Relaxed structures from a DFT study of Ge on N's site at the I1 stacking fault on (0001) in GaN (P63mc)

They can include metastable forms and reference structures, such as a clean host or a free molecule. Learned potentials proposed many of the starting structures, and made any amorphous part.

A guest at one site (Ga108GeN107, charge -1), relaxed in r2SCAN:
216
Lattice="9.551 -5.5143 0 0 11.0286 0 -1.5918 0.9191 23.3344" pbc="T T T"
N 4.775 -2.757 1.942
N 7.958 -2.759 1.944
N 3.185 -0.001 1.942
N 6.366 0 1.938
N 1.592 2.756 1.943
N 4.776 2.756 1.942
N 7.958 2.756 1.942
N 0 5.515 1.944
N 3.184 5.515 1.942
N 6.368 5.514 1.94
N 1.591 8.27 1.94
N -0.001 11.028 1.942
Ga 4.778 -0.92 2.581
Ga 7.956 -0.918 2.576
Ga -0.001 1.837 2.582
Ga 3.185 1.837 2.581
Ga 6.369 1.836 2.581
Ga 1.592 4.595 2.582
Ga 4.777 4.595 2.577
Ga 7.957 4.593 2.581
Ga 0 7.355 2.582
Ga 3.183 7.354 2.581
Ga 6.365 7.35 2.582
Ga 1.592 10.107 2.577
N 4.78 -0.922 4.525
N 7.954 -0.917 4.518
N -0.003 1.836 4.528
N 3.187 1.836 4.528
N 6.372 1.835 4.525
N 1.592 4.598 4.528
N 4.78 4.597 4.519
N 7.954 4.592 4.525
N 6.362 7.349 4.526
N 0 7.358 4.526
N 3.184 7.358 4.525
N 1.592 10.103 4.519
Ga 4.775 -2.758 5.178
Ga 7.95 -2.753 5.159
Ga 3.184 -0.011 5.159
Ga 6.366 0 5.177
Ga 1.592 2.756 5.165
Ga 4.785 2.762 5.159
Ga 7.959 2.757 5.178
Ga -0.009 5.519 5.159
Ga 3.193 5.519 5.159
Ga 6.368 5.514 5.177
Ga 1.592 8.27 5.177
Ga 0 11.017 5.159
N 4.775 -2.758 7.123
N 7.94 -2.747 7.095
N 3.184 -0.023 7.095
N 6.365 0.001 7.123
N 1.592 2.757 7.11
N 4.795 2.768 7.095
N 7.959 2.757 7.123
N -0.019 5.525 7.095
N 3.203 5.525 7.095
N 6.37 5.515 7.123
N 1.592 8.268 7.123
N 0 11.006 7.095
Ga -0.032 1.819 7.703
Ga 3.216 1.819 7.704
Ga 1.592 4.632 7.703
Ga 6.366 -3.676 7.774
Ga 4.776 -0.921 7.774
Ga 7.958 -0.919 7.771
Ga 6.369 1.838 7.774
Ga 4.777 4.595 7.771
Ga 7.959 4.593 7.774
Ga -0.001 7.353 7.774
Ga 3.185 7.353 7.774
Ga 1.592 10.108 7.771
N -0.062 1.802 9.617
N 3.245 1.802 9.617
N 1.592 4.666 9.617
N 1.592 -0.918 9.722
N 4.78 -0.923 9.718
N 7.961 -0.92 9.722
N 6.372 1.836 9.718
N 4.774 4.594 9.722
N 7.955 4.591 9.718
N -0.001 7.357 9.718
N 3.184 7.357 9.718
N 6.362 7.35 9.718
Ga 1.592 2.757 10.083
Ga 4.775 -2.758 10.363
Ga 7.964 -2.76 10.371
Ga 0 0.005 10.371
Ga 3.183 0.005 10.371
Ga 6.366 0 10.371
Ga 4.77 2.754 10.371
Ga 7.959 2.757 10.363
Ga 0.005 5.511 10.371
Ga 3.179 5.511 10.371
Ga 6.369 5.515 10.371
Ga 1.592 8.27 10.371
N 4.775 -2.757 12.312
N 7.845 -2.751 12.326
N 3.235 -0.102 12.326
N 6.347 0.011 12.329
Ge 1.592 2.757 12.297
N 4.89 2.763 12.326
N 7.959 2.757 12.312
N 6.388 5.526 12.329
N -0.062 5.609 12.326
N 3.246 5.609 12.326
N 1.592 8.248 12.329
N -0.052 10.926 12.326
Ga 7.983 -4.582 12.973
Ga 6.308 -1.817 12.972
Ga 1.591 0.677 13.045
Ga 4.751 0.933 12.973
Ga 7.911 0.959 12.972
Ga 6.426 3.697 12.972
Ga -0.21 3.796 13.045
Ga 3.393 3.797 13.045
Ga 1.592 6.405 12.973
Ga 4.824 6.473 12.972
Ga -0.011 9.128 12.972
Ga 3.194 9.128 12.972
N 7.965 -4.592 14.938
N 6.351 -1.832 14.936
N 4.77 0.922 14.938
N 7.945 0.929 14.935
N 6.383 3.682 14.936
N 1.592 6.426 14.938
N 4.789 6.444 14.935
N -0.003 9.173 14.936
N 3.186 9.173 14.936
N 1.592 0.846 15.012
N -0.063 3.712 15.012
N 3.246 3.712 15.012
Ga 1.592 2.757 15.477
Ga 4.775 -2.758 15.578
Ga 7.933 -2.76 15.594
Ga 3.198 -0.022 15.594
Ga 6.362 0.002 15.568
Ga 4.801 2.754 15.594
Ga 7.959 2.757 15.578
Ga -0.011 5.537 15.594
Ga 3.194 5.537 15.594
Ga 6.372 5.517 15.568
Ga 1.592 8.265 15.568
Ga -0.015 11.007 15.594
N 4.775 -2.758 17.533
N 7.946 -2.765 17.546
N 3.196 -0.008 17.546
N 6.369 -0.002 17.528
N 4.788 2.75 17.546
N 1.592 2.757 17.485
N 7.959 2.757 17.533
N -0.001 5.529 17.546
N 3.184 5.529 17.546
N 6.365 5.513 17.528
N 1.592 8.273 17.528
N -0.013 11.02 17.546
Ga 1.592 0.926 18.133
Ga 0.006 3.672 18.133
Ga 3.177 3.672 18.133
Ga 6.364 -1.836 18.166
Ga 4.782 0.915 18.169
Ga 7.955 0.92 18.166
Ga 6.37 3.678 18.166
Ga 1.592 6.44 18.169
Ga 4.779 6.434 18.166
Ga 7.953 6.429 18.17
Ga 0 9.186 18.166
Ga 3.183 9.186 18.166
N 6.365 -1.836 20.119
N 1.591 0.92 20.099
N 4.777 0.917 20.121
N 7.956 0.919 20.119
N 0.001 3.675 20.099
N 3.182 3.675 20.099
N 6.369 3.678 20.118
N 1.591 6.435 20.121
N 4.778 6.433 20.118
N 7.957 6.432 20.121
N 0.001 9.187 20.118
N 3.183 9.187 20.118
Ga 4.775 -2.758 20.749
Ga 7.962 -2.755 20.74
Ga 0.003 0.001 20.739
Ga 3.18 0.001 20.738
Ga 1.591 2.757 20.733
Ga 4.772 2.759 20.738
Ga 7.959 2.756 20.749
Ga -0.001 5.51 20.74
Ga 3.184 5.51 20.739
Ga 6.367 0 20.751
Ga 6.368 5.514 20.75
Ga 1.592 8.27 20.75
N 4.775 -2.757 22.698
N 7.96 -2.757 22.693
N 0.001 0 22.693
N 3.182 0 22.691
N 6.367 -0.001 22.7
N 1.591 2.757 22.689
N 4.774 2.758 22.691
N 7.959 2.756 22.698
N -0.001 5.512 22.693
N 3.184 5.512 22.693
N 6.367 5.514 22.699
N 1.592 8.271 22.699
Ga 3.183 -1.837 23.329
Ga 6.368 -1.84 23.331
Ga -1.591 0.919 23.328
Ga 1.592 0.92 23.327
Ga 4.773 0.92 23.326
Ga 0.001 3.675 23.328
Ga 3.183 3.675 23.327
Ga 6.366 3.675 23.329
Ga -1.591 6.432 23.331
Ga 1.591 6.431 23.328
Ga 4.775 6.432 23.328
Ga 0 9.191 23.328

A guest at one site (Ga108GeN107, charge -1), relaxed in r2SCAN:
216
Lattice="9.551 -5.5143 0 0 11.0286 0 -1.5918 0.9191 23.3344" pbc="T T T"
N 7.953 -2.754 1.932
N 3.183 -0.005 1.932
N 6.371 -0.003 1.924
N 1.587 2.759 1.933
N 4.779 2.759 1.932
N 7.964 2.76 1.932
N -0.006 5.517 1.932
N 3.183 5.519 1.925
N 6.373 5.517 1.932
N 1.592 8.265 1.932
N 4.775 8.265 1.932
N -0.005 11.026 1.925
Ga 6.367 -3.677 2.585
Ga 4.784 -0.925 2.565
Ga 7.958 -0.919 2.585
Ga -0.01 1.833 2.565
Ga 3.183 1.838 2.566
Ga 6.376 1.833 2.565
Ga 1.591 4.606 2.565
Ga 4.776 4.606 2.565
Ga 7.959 4.595 2.585
Ga -0.001 7.352 2.585
Ga 3.183 7.351 2.585
Ga 1.582 10.103 2.565
N 6.367 -3.676 4.529
N 4.794 -0.932 4.501
N 7.958 -0.919 4.531
N -0.02 1.828 4.501
N 3.184 1.838 4.509
N 6.387 1.828 4.501
N 1.59 4.617 4.501
N 4.777 4.617 4.501
N 7.96 4.595 4.531
N 0 7.352 4.529
N 3.183 7.351 4.531
N 1.573 10.097 4.501
Ga 3.183 -0.034 5.106
Ga 1.563 2.774 5.106
Ga 4.804 2.774 5.106
Ga 7.956 -2.756 5.179
Ga 0.004 0.002 5.18
Ga 6.363 0.002 5.18
Ga 7.962 2.758 5.179
Ga -0.002 5.516 5.179
Ga 3.184 5.51 5.18
Ga 6.369 5.516 5.179
Ga 1.591 8.268 5.179
Ga 4.776 8.269 5.18
N 3.184 -0.065 7.016
N 1.535 2.789 7.016
N 4.832 2.79 7.016
N 7.951 -2.75 7.124
N 0.015 0.009 7.133
N 6.352 0.009 7.133
N 7.968 2.764 7.124
N -0.011 5.518 7.124
N 3.184 5.496 7.133
N 6.378 5.518 7.124
N 1.594 8.26 7.124
N 4.773 8.26 7.124
Ga 3.184 1.838 7.509
Ga 6.367 -3.676 7.772
Ga 1.612 -0.922 7.778
Ga 4.755 -0.922 7.778
Ga 7.946 -0.912 7.774
Ga 0.007 1.857 7.777
Ga 6.36 1.857 7.777
Ga 1.579 4.579 7.777
Ga 4.788 4.579 7.777
Ga 7.972 4.603 7.774
Ga 3.184 7.337 7.774
Ga 0 7.352 7.772
N 6.367 -3.676 9.721
N 4.813 -1.026 9.731
N 7.929 -0.902 9.728
Ge 3.184 1.838 9.733
N -0.112 1.859 9.731
N 6.479 1.859 9.731
N 7.989 4.613 9.728
N 1.518 4.681 9.731
N 4.85 4.681 9.731
N 3.183 7.318 9.728
N 0 7.352 9.721
N 1.554 10.002 9.731
Ga 7.898 -2.726 10.373
Ga 0.035 0.02 10.357
Ga 6.332 0.021 10.357
Ga 8.02 2.789 10.373
Ga 3.183 5.473 10.357
Ga -0.058 5.551 10.373
Ga 6.425 5.551 10.373
Ga 1.589 8.203 10.373
Ga 4.778 8.203 10.373
Ga 3.183 -0.241 10.476
Ga 1.383 2.877 10.476
Ga 4.984 2.878 10.476
N 7.937 -2.74 12.34
N 0.012 0.007 12.326
N 6.355 0.007 12.326
N 7.98 2.775 12.34
N -0.026 5.524 12.34
N 3.183 5.5 12.326
N 6.393 5.524 12.34
N 1.596 8.244 12.34
N 4.771 8.244 12.34
N 3.183 -0.076 12.442
N 1.526 2.795 12.442
N 4.841 2.795 12.442
Ga 7.976 -4.578 12.97
Ga 6.343 -1.832 12.97
Ga 1.599 0.923 12.97
Ga 4.767 0.923 12.97
Ga 7.942 0.936 12.97
Ga -0.051 3.705 13.027
Ga 3.183 3.667 12.97
Ga 6.417 3.705 13.027
Ga 1.585 6.41 12.97
Ga 4.781 6.41 12.97
Ga 3.183 9.132 13.027
Ga 0.023 9.196 12.97
N 7.965 -4.588 14.931
N 6.357 -1.836 14.931
N 1.591 0.919 14.938
N 4.775 0.919 14.938
N 7.952 0.926 14.931
N 3.183 3.676 14.938
N 1.588 6.424 14.931
N 4.778 6.424 14.931
N 0.009 9.192 14.931
N -0.023 3.689 14.972
N 6.389 3.689 14.972
N 3.183 9.164 14.972
Ga 7.946 -2.755 15.575
Ga 0.004 0.003 15.563
Ga 3.183 -0.005 15.556
Ga 6.362 0.003 15.563
Ga 1.587 2.76 15.556
Ga 4.779 2.76 15.555
Ga 7.972 2.759 15.575
Ga -0.009 5.524 15.575
Ga 3.183 5.509 15.563
Ga 6.375 5.524 15.575
Ga 1.587 8.259 15.575
Ga 4.779 8.259 15.575
N 7.954 -2.758 17.526
N 3.183 -0.002 17.516
N 6.368 -0.001 17.519
N 1.59 2.758 17.516
N 4.776 2.758 17.516
N 7.963 2.756 17.526
N -0.002 5.519 17.526
N 3.183 5.515 17.519
N 6.368 5.519 17.526
N 1.588 8.267 17.526
N 4.778 8.268 17.526
N -0.002 11.028 17.519
Ga 3.183 -1.839 18.146
Ga 1.592 0.92 18.146
Ga 4.773 0.92 18.145
Ga -0.001 3.676 18.148
Ga 3.183 3.675 18.146
Ga 6.367 3.676 18.146
Ga 7.96 -4.595 18.156
Ga 6.365 -1.837 18.156
Ga 7.957 0.919 18.156
Ga 1.592 6.431 18.156
Ga 4.774 6.431 18.155
Ga 0 9.192 18.156
N 7.96 -4.595 20.106
N 3.183 -1.839 20.099
N 6.366 -1.838 20.104
N 1.591 0.919 20.099
N 4.774 0.919 20.098
N 7.958 0.919 20.104
N -0.001 3.676 20.101
N 3.183 3.676 20.099
N 6.367 3.676 20.099
N 1.592 6.432 20.106
N 4.774 6.432 20.104
N 0 9.191 20.104
Ga 7.958 -2.756 20.737
Ga 0.001 0 20.738
Ga 3.183 -0.001 20.733
Ga 6.365 0 20.735
Ga 1.591 2.757 20.734
Ga 4.775 2.757 20.733
Ga 7.958 2.758 20.736
Ga -0.002 5.513 20.737
Ga 3.183 5.512 20.738
Ga 6.367 5.513 20.735
Ga 1.592 8.272 20.735
Ga 4.774 8.271 20.736
N 4.775 -2.758 22.683
N 7.957 -2.757 22.685
N 3.183 -0.002 22.682
N 6.367 -0.001 22.681
N 1.591 2.757 22.684
N 4.776 2.757 22.682
N 7.958 2.757 22.683
N -0.002 5.515 22.685
N 3.184 5.514 22.685
N 6.366 5.513 22.681
N 1.591 8.272 22.681
N 0 11.027 22.685
Ga 6.364 -1.837 23.323
Ga 1.592 0.917 23.322
Ga 4.776 0.918 23.317
Ga 7.955 0.92 23.323
Ga -0.002 3.676 23.322
Ga 3.185 3.676 23.322
Ga 6.369 3.677 23.323
Ga 1.591 6.435 23.318
Ga 4.778 6.434 23.323
Ga 7.957 6.432 23.318
Ga 0 9.187 23.323
Ga 3.183 9.188 23.323

A guest at one site (Ga108GeN107, charge -1), relaxed in r2SCAN:
216
Lattice="9.551 -5.5143 0 0 11.0286 0 -1.5918 0.9191 23.3344" pbc="T T T"
Ga 7.96 -2.758 0.009
Ga 1.596 2.756 -0.002
Ga 7.959 2.757 0.009
Ga 0.001 5.514 0.007
Ga 3.184 5.515 0.009
Ga 6.368 5.514 0.007
Ga 0.003 11.026 -0.002
N 4.777 -2.756 1.949
N 3.185 -0.001 1.947
N 6.367 -0.001 1.949
N 4.775 2.757 1.949
N 1.592 8.272 1.949
N 7.96 -2.757 1.957
N 0.001 -0.001 1.951
N 1.593 2.757 1.951
N 7.96 2.757 1.957
N 0.001 5.514 1.956
N 3.184 5.514 1.957
N 6.368 5.514 1.956
Ga 6.367 -3.676 2.587
Ga 1.593 -0.919 2.585
Ga 4.776 -0.919 2.585
Ga 7.959 -0.919 2.587
Ga 0.001 1.837 2.586
Ga 3.185 1.837 2.585
Ga 6.366 1.837 2.584
Ga 1.592 4.595 2.589
Ga 4.776 4.593 2.587
Ga 7.96 4.595 2.589
Ga 0.002 7.353 2.587
Ga 3.184 7.354 2.584
N 6.367 -3.677 4.533
N 1.593 -0.921 4.533
N 4.778 -0.921 4.534
N 7.96 -0.919 4.533
N 0 1.838 4.534
N 3.186 1.838 4.533
N 6.367 1.837 4.531
N 1.592 4.598 4.537
N 4.776 4.594 4.533
N 7.957 4.594 4.537
N 0.001 7.353 4.533
N 3.185 7.353 4.531
Ga 7.957 -2.756 5.172
Ga 3.186 -0.001 5.169
Ga 6.371 0.001 5.173
Ga 1.593 2.758 5.17
Ga 4.779 2.758 5.173
Ga 7.959 2.753 5.173
Ga -0.002 5.516 5.174
Ga 3.187 5.517 5.173
Ga 6.364 5.515 5.174
Ga 1.593 8.268 5.173
Ga 4.776 8.268 5.173
Ga 0 11.027 5.17
N 7.954 -2.754 7.117
N 3.189 -0.003 7.113
N 6.376 0.002 7.117
N 7.957 2.749 7.116
N 1.593 2.763 7.113
N 4.782 2.76 7.117
N -0.005 5.52 7.117
N 3.19 5.52 7.116
N 6.36 5.516 7.117
N 1.592 8.265 7.117
N 4.778 8.263 7.117
N -0.004 11.025 7.113
Ga 4.789 -0.927 7.745
Ga -0.004 1.84 7.746
Ga 3.189 1.84 7.746
Ga 1.593 4.61 7.745
Ga 7.946 4.587 7.745
Ga 1.593 10.104 7.746
Ga 7.962 -0.92 7.772
Ga 6.366 1.835 7.772
Ga 4.773 4.595 7.772
Ga 6.369 7.35 7.772
Ga -0.001 7.355 7.772
Ga 3.185 7.355 7.772
N 4.807 -0.937 9.677
N 7.969 -0.922 9.719
N -0.002 1.839 9.683
N 3.187 1.839 9.683
N 6.36 1.831 9.719
N 1.593 4.631 9.677
N 4.766 4.592 9.719
N 7.929 4.577 9.677
N 6.375 7.345 9.719
N -0.002 7.362 9.719
N 3.186 7.362 9.719
N 1.593 10.106 9.683
Ga 3.214 -0.017 10.284
Ga 1.592 2.791 10.283
Ga -0.029 11.011 10.283
Ga 4.786 -2.758 10.364
Ga 7.97 -2.764 10.369
Ga 6.373 -0.009 10.364
Ga 4.766 2.751 10.369
Ga 7.95 2.757 10.364
Ga 0.005 5.523 10.364
Ga 3.179 5.523 10.364
Ga 6.363 5.505 10.364
Ga 1.592 8.283 10.369
N 3.24 -0.033 12.195
N 1.592 2.821 12.194
N -0.055 10.996 12.194
N 4.79 -2.759 12.31
N 7.976 -2.767 12.322
N 6.376 -0.012 12.31
N 4.76 2.747 12.323
N 7.946 2.755 12.31
N 0.006 5.527 12.31
N 3.178 5.527 12.31
N 6.36 5.502 12.31
N 1.592 8.29 12.322
Ga 1.592 0.919 12.684
Ga 3.197 -1.822 12.964
Ga 6.383 -1.847 12.97
Ga 4.768 0.9 12.964
Ga 7.96 0.919 12.957
Ga 0.021 3.679 12.964
Ga 3.164 3.679 12.964
Ga 6.352 3.667 12.97
Ga 4.776 6.433 12.957
Ga 7.967 6.414 12.964
Ga 1.592 6.451 12.97
Ga -0.012 9.206 12.964
N 6.396 -1.855 14.925
Ge 1.592 0.918 14.902
N 4.888 0.9 14.918
N 7.96 0.918 14.905
N 6.339 3.659 14.925
N -0.04 3.782 14.918
N 3.224 3.782 14.918
N 4.776 6.433 14.905
N 7.847 6.415 14.918
N 1.592 6.466 14.925
N -0.071 9.102 14.918
N 3.256 9.102 14.918
Ga 7.995 -2.778 15.555
Ga 6.429 -0.026 15.564
Ga 4.74 2.736 15.555
Ga 7.907 2.717 15.564
Ga 6.307 5.488 15.564
Ga -0.007 5.579 15.563
Ga 3.192 5.58 15.564
Ga 4.829 8.232 15.564
Ga 1.592 8.312 15.555
Ga 3.392 -0.12 15.653
Ga 1.592 2.997 15.653
Ga -0.208 10.908 15.653
N 7.968 -2.762 17.525
N 6.385 -0.008 17.528
N 7.945 2.746 17.528
N 4.768 2.752 17.525
N -0.002 5.532 17.528
N 3.186 5.532 17.528
N 6.351 5.507 17.528
N 1.592 8.281 17.525
N 4.791 8.26 17.528
N 3.247 -0.037 17.614
N 1.592 2.829 17.614
N -0.063 10.992 17.614
Ga 1.592 0.919 18.079
Ga 6.375 -1.843 18.158
Ga 4.804 0.922 18.188
Ga 7.96 0.919 18.17
Ga -0.016 3.698 18.188
Ga 3.201 3.698 18.188
Ga 6.36 3.672 18.157
Ga 1.592 6.441 18.157
Ga 4.776 6.433 18.17
Ga 7.932 6.436 18.188
Ga -0.011 9.164 18.188
Ga 3.195 9.164 18.188
N 7.946 -4.588 20.14
N 6.366 -1.838 20.118
N 1.592 0.919 20.082
N 4.79 0.926 20.14
N 7.96 0.919 20.125
N -0.013 3.684 20.14
N 3.197 3.684 20.14
N 6.369 3.677 20.118
N 1.592 6.431 20.118
N 4.776 6.433 20.125
N 0 9.175 20.14
N 3.185 9.174 20.14
Ga 0.006 0.003 20.727
Ga 3.179 0.003 20.727
Ga 1.592 2.751 20.727
Ga 4.781 -2.759 20.758
Ga 7.953 -2.754 20.764
Ga 6.372 -0.003 20.758
Ga 4.782 2.761 20.763
Ga 7.955 2.755 20.758
Ga 0.001 5.519 20.758
Ga 3.184 5.519 20.758
Ga 6.364 5.511 20.758
Ga 1.592 8.264 20.763
N 4.779 -2.758 22.71
N 7.958 -2.757 22.714
N 0.001 0 22.692
N 3.183 0 22.691
N 6.37 -0.003 22.71
N 1.592 2.756 22.692
N 4.778 2.758 22.713
N 7.956 2.756 22.71
N 0.001 5.517 22.71
N 3.183 5.517 22.71
N 6.366 5.512 22.71
N 1.592 8.269 22.713
Ga 3.185 -1.835 23.331
Ga 1.592 0.919 23.326
Ga 4.773 0.916 23.331
Ga 3.181 3.675 23.331
Ga 0 9.194 23.331

A guest at one site (Ga108GeN107, charge -1), relaxed in r2SCAN:
216
Lattice="9.551 -5.5143 0 0 11.0286 0 -1.5918 0.9191 23.3344" pbc="T T T"
N 4.776 -2.757 1.938
N 7.938 -2.747 1.908
N 3.185 -0.023 1.908
N 6.368 0 1.939
N 1.592 2.757 1.916
N 4.797 2.767 1.908
N 7.959 2.757 1.938
N -0.019 5.527 1.908
N 3.203 5.527 1.908
N 6.367 5.514 1.938
N 1.592 8.272 1.938
N -0.002 11.005 1.908
Ga -0.031 1.82 2.511
Ga 3.215 1.82 2.511
Ga 1.592 4.631 2.511
Ga 1.592 -0.916 2.588
Ga 4.778 -0.921 2.588
Ga 7.962 -0.921 2.588
Ga 6.37 1.837 2.588
Ga 4.773 4.594 2.588
Ga 7.957 4.594 2.588
Ga 0 7.355 2.588
Ga 3.184 7.355 2.588
Ga 6.365 7.351 2.588
N -0.059 1.804 4.42
N 3.242 1.804 4.42
N 1.592 4.663 4.42
N 1.592 -0.903 4.541
N 4.786 -0.922 4.533
N 7.973 -0.927 4.54
N 6.375 1.83 4.533
N 4.761 4.587 4.541
N 7.948 4.592 4.533
N 6.359 7.345 4.533
N 0.003 7.363 4.533
N 3.181 7.363 4.533
Ga 1.592 2.757 4.899
Ga 4.775 -2.757 5.179
Ga 7.967 -2.775 5.185
Ga -0.011 0.015 5.185
Ga 3.195 0.015 5.185
Ga 6.38 -0.007 5.187
Ga 4.768 2.74 5.185
Ga 7.959 2.757 5.179
Ga 0.019 5.516 5.185
Ga 3.165 5.516 5.185
Ga 6.355 5.507 5.187
Ga 1.592 8.286 5.187
N 4.775 -2.757 7.126
N 7.847 -2.774 7.138
N 3.255 -0.088 7.138
N 6.395 -0.016 7.143
N 4.888 2.74 7.138
Ge 1.592 2.757 7.119
N 7.959 2.757 7.126
N 6.34 5.498 7.143
N -0.041 5.62 7.138
N 3.225 5.62 7.138
N 1.592 8.304 7.143
N -0.071 10.94 7.138
Ga 4.828 -0.959 7.784
Ga 1.592 -0.879 7.776
Ga 7.994 -0.939 7.776
Ga 6.428 1.812 7.784
Ga 4.741 4.575 7.776
Ga 7.907 4.555 7.784
Ga 6.307 7.327 7.784
Ga -0.008 7.418 7.784
Ga 3.192 7.418 7.784
Ga -0.207 1.719 7.872
Ga 3.391 1.719 7.872
Ga 1.592 4.834 7.872
N 1.592 -0.908 9.746
N 4.791 -0.93 9.748
N 7.969 -0.924 9.746
N 6.385 1.831 9.748
N 4.766 4.59 9.746
N 7.944 4.584 9.748
N 6.35 7.345 9.748
N -0.002 7.371 9.748
N 3.186 7.371 9.748
N -0.063 1.802 9.833
N 3.247 1.802 9.833
N 1.592 4.668 9.832
Ga 1.592 2.757 10.298
Ga 4.776 -2.757 10.39
Ga 7.932 -2.756 10.407
Ga 3.196 -0.024 10.406
Ga 6.376 -0.005 10.375
Ga 4.803 2.759 10.406
Ga 7.959 2.757 10.389
Ga -0.015 5.537 10.406
Ga 3.199 5.537 10.406
Ga 6.359 5.51 10.375
Ga 1.592 8.281 10.375
Ga -0.012 11.004 10.406
N 4.776 -2.757 12.348
N 6.365 0.001 12.338
N 1.592 2.757 12.306
N 7.959 2.757 12.348
N 6.37 5.516 12.338
N 1.592 8.268 12.338
N 7.946 -2.75 12.361
N 3.185 -0.015 12.36
N 4.789 2.764 12.36
N -0.013 5.523 12.36
N 3.197 5.523 12.36
N -0.001 11.013 12.361
Ga 7.961 -4.594 12.974
Ga 6.361 -1.831 12.985
Ga 1.592 0.926 12.96
Ga 4.774 0.92 12.974
Ga 7.95 0.921 12.985
Ga 0.006 3.673 12.961
Ga 3.178 3.673 12.96
Ga 6.374 3.683 12.985
Ga 1.592 6.431 12.974
Ga 4.785 6.436 12.985
Ga 0.003 9.181 12.985
Ga 3.181 9.181 12.985
N 7.96 -4.595 14.928
N 6.364 -1.835 14.936
N 1.592 0.921 14.921
N 4.775 0.919 14.928
N 7.955 0.92 14.936
N 0.002 3.675 14.921
N 3.182 3.675 14.921
N 6.371 3.679 14.935
N 1.592 6.433 14.928
N 4.78 6.434 14.936
N 0.001 9.186 14.936
N 3.183 9.186 14.935
Ga 4.776 -2.757 15.566
Ga 7.961 -2.755 15.556
Ga 0.002 0.001 15.555
Ga 3.181 0 15.554
Ga 6.364 0.002 15.566
Ga 1.592 2.757 15.555
Ga 4.774 2.759 15.554
Ga 7.959 2.757 15.566
Ga 0 5.512 15.555
Ga 3.184 5.512 15.555
Ga 6.371 5.516 15.565
Ga 1.592 8.267 15.565
N 4.776 -2.757 17.514
N 7.96 -2.757 17.508
N 0.001 0 17.507
N 3.183 0 17.506
N 6.367 0 17.514
N 1.592 2.757 17.508
N 4.775 2.758 17.506
N 7.959 2.757 17.514
N 0 5.514 17.508
N 3.184 5.513 17.508
N 6.369 5.515 17.513
N 1.592 8.27 17.513
Ga 7.96 -4.595 18.144
Ga 3.183 -1.837 18.144
Ga 6.368 -1.839 18.146
Ga 1.592 0.919 18.142
Ga 4.773 0.92 18.142
Ga 7.96 0.919 18.146
Ga 0.001 3.676 18.144
Ga 3.184 3.676 18.142
Ga 6.366 3.676 18.144
Ga 1.592 6.432 18.144
Ga 4.775 6.433 18.143
Ga 0 9.191 18.143
N 3.184 -1.838 20.091
N 6.366 -1.839 20.093
N 1.593 0.918 20.091
N 4.774 0.92 20.088
N 7.959 0.92 20.093
N 0 3.676 20.093
N 3.185 3.675 20.091
N 6.367 3.676 20.091
N 1.592 6.434 20.092
N 4.776 6.433 20.089
N 7.958 6.432 20.092
N 0 9.19 20.089
Ga 7.958 -2.758 20.73
Ga 3.186 -0.001 20.731
Ga 6.365 0.001 20.725
Ga 1.593 2.756 20.729
Ga 4.778 2.755 20.731
Ga 7.959 2.76 20.731
Ga 0 5.516 20.73
Ga 3.186 5.515 20.726
Ga 6.365 5.513 20.73
Ga 1.592 8.274 20.73
Ga 4.773 8.27 20.731
Ga 0 11.026 20.726
N 7.955 -2.76 22.675
N 3.19 -0.003 22.675
N 6.362 0.003 22.667
N 1.596 2.755 22.675
N 4.781 2.754 22.675
N 7.959 2.764 22.674
N 0 5.519 22.675
N 3.188 5.517 22.667
N 6.362 5.511 22.674
N 1.592 8.278 22.674
N 4.77 8.268 22.675
N 0 11.023 22.667
Ga 3.184 -1.838 23.328
Ga 6.357 -1.833 23.307
Ga 1.593 0.908 23.307
Ga 4.776 0.919 23.327
Ga 7.95 0.925 23.307
Ga 0 3.676 23.309
Ga 3.194 3.681 23.307
Ga 6.367 3.676 23.328
Ga 1.601 6.439 23.307
Ga 4.775 6.433 23.327
Ga 7.959 6.422 23.307
Ga 0 9.191 23.327
